Relaxed surfaces of TiCu (P4/nmm)

Miller indices refer to the conventional cell with roughly a = 3.1 Å, c = 5.9 Å. A slab's termination, or an adsorbate's site, needn't be the most stable one. Unless it was free, the lattice is the bulk crystal's, which may come from another functional.

A (001) slab (4 Cu and 4 Ti atoms), relaxed in RPBE:
8
Lattice="3.1536 0 0 0 3.1536 0 0 0 25.3387" pbc="T T F"
Cu 2.365 2.365 7.293
Ti 0.788 0.788 8.788
Ti 2.365 2.365 10.535
Cu 0.788 0.788 12.013
Cu 2.365 2.365 13.326
Ti 0.788 0.788 14.803
Ti 2.365 2.365 16.551
Cu 0.788 0.788 18.046

A (001) slab with H added as an adsorbate (16 Cu, 1 H and 16 Ti atoms), relaxed in RPBE with the first 20 atoms held:
33
Lattice="6.3071 0 0 0 6.3071 0 0 0 25.3387" pbc="T T F"
Cu 2.365 2.365 6.043
Cu 5.519 2.365 6.043
Cu 2.365 5.519 6.043
Cu 5.519 5.519 6.043
Ti 0.788 0.788 7.538
Ti 3.942 0.788 7.538
Ti 0.788 3.942 7.538
Ti 3.942 3.942 7.538
Ti 2.365 2.365 9.285
Ti 5.519 2.365 9.285
Ti 2.365 5.519 9.285
Ti 5.519 5.519 9.285
Cu 0.788 0.788 10.763
Cu 3.942 0.788 10.763
Cu 0.788 3.942 10.763
Cu 3.942 3.942 10.763
Cu 2.365 2.365 12.076
Cu 5.519 2.365 12.076
Cu 2.365 5.519 12.076
Cu 5.519 5.519 12.076
Ti 0.815 0.788 13.56
Ti 3.915 0.788 13.56
Ti 0.823 3.942 13.551
Ti 3.907 3.942 13.551
Ti 5.519 2.381 15.223
Ti 5.519 5.503 15.223
Ti 2.365 2.331 15.392
Ti 2.365 5.553 15.392
Cu 0.56 0.788 16.799
Cu 4.17 0.788 16.799
Cu 0.655 3.942 16.798
Cu 4.075 3.942 16.798
H 2.365 0.788 16.889

A (001) slab with H added as an adsorbate (16 Cu, 1 H and 16 Ti atoms), relaxed in RPBE with the first 20 atoms held:
33
Lattice="6.3071 0 0 0 6.3071 0 0 0 25.3387" pbc="T T F"
Cu 2.365 2.365 6.043
Cu 5.519 2.365 6.043
Cu 2.365 5.519 6.043
Cu 5.519 5.519 6.043
Ti 0.788 0.788 7.538
Ti 3.942 0.788 7.538
Ti 0.788 3.942 7.538
Ti 3.942 3.942 7.538
Ti 2.365 2.365 9.285
Ti 5.519 2.365 9.285
Ti 2.365 5.519 9.285
Ti 5.519 5.519 9.285
Cu 0.788 0.788 10.763
Cu 3.942 0.788 10.763
Cu 0.788 3.942 10.763
Cu 3.942 3.942 10.763
Cu 2.365 2.365 12.076
Cu 5.519 2.365 12.076
Cu 2.365 5.519 12.076
Cu 5.519 5.519 12.076
Ti 3.936 3.936 13.534
Ti 0.8 0.8 13.572
Ti 3.929 0.798 13.552
Ti 0.798 3.929 13.552
Ti 5.494 2.376 15.279
Ti 2.376 5.494 15.279
Ti 5.513 5.513 15.285
Ti 2.386 2.386 15.371
Cu 0.785 0.785 16.767
Cu 4 0.756 16.805
Cu 0.756 4 16.805
Cu 4.017 4.017 16.829
H 1.972 1.972 17.245

A (001) slab with H added as an adsorbate (16 Cu, 1 H and 16 Ti atoms), relaxed in RPBE with the first 20 atoms held:
33
Lattice="6.3071 0 0 0 6.3071 0 0 0 25.3387" pbc="T T F"
Cu 2.365 2.365 6.043
Cu 5.519 2.365 6.043
Cu 2.365 5.519 6.043
Cu 5.519 5.519 6.043
Ti 0.788 0.788 7.538
Ti 3.942 0.788 7.538
Ti 0.788 3.942 7.538
Ti 3.942 3.942 7.538
Ti 2.365 2.365 9.285
Ti 5.519 2.365 9.285
Ti 2.365 5.519 9.285
Ti 5.519 5.519 9.285
Cu 0.788 0.788 10.763
Cu 3.942 0.788 10.763
Cu 0.788 3.942 10.763
Cu 3.942 3.942 10.763
Cu 2.365 2.365 12.076
Cu 5.519 2.365 12.076
Cu 2.365 5.519 12.076
Cu 5.519 5.519 12.076
Ti 0.789 0.789 13.551
Ti 3.941 0.789 13.551
Ti 0.789 3.941 13.551
Ti 3.941 3.941 13.551
Ti 2.365 2.365 15.321
Ti 5.519 2.365 15.278
Ti 2.365 5.519 15.278
Ti 5.519 5.519 15.344
Cu 0.815 0.815 16.809
Cu 3.915 0.815 16.809
Cu 0.815 3.915 16.809
Cu 3.915 3.915 16.809
H 2.365 2.365 17.257
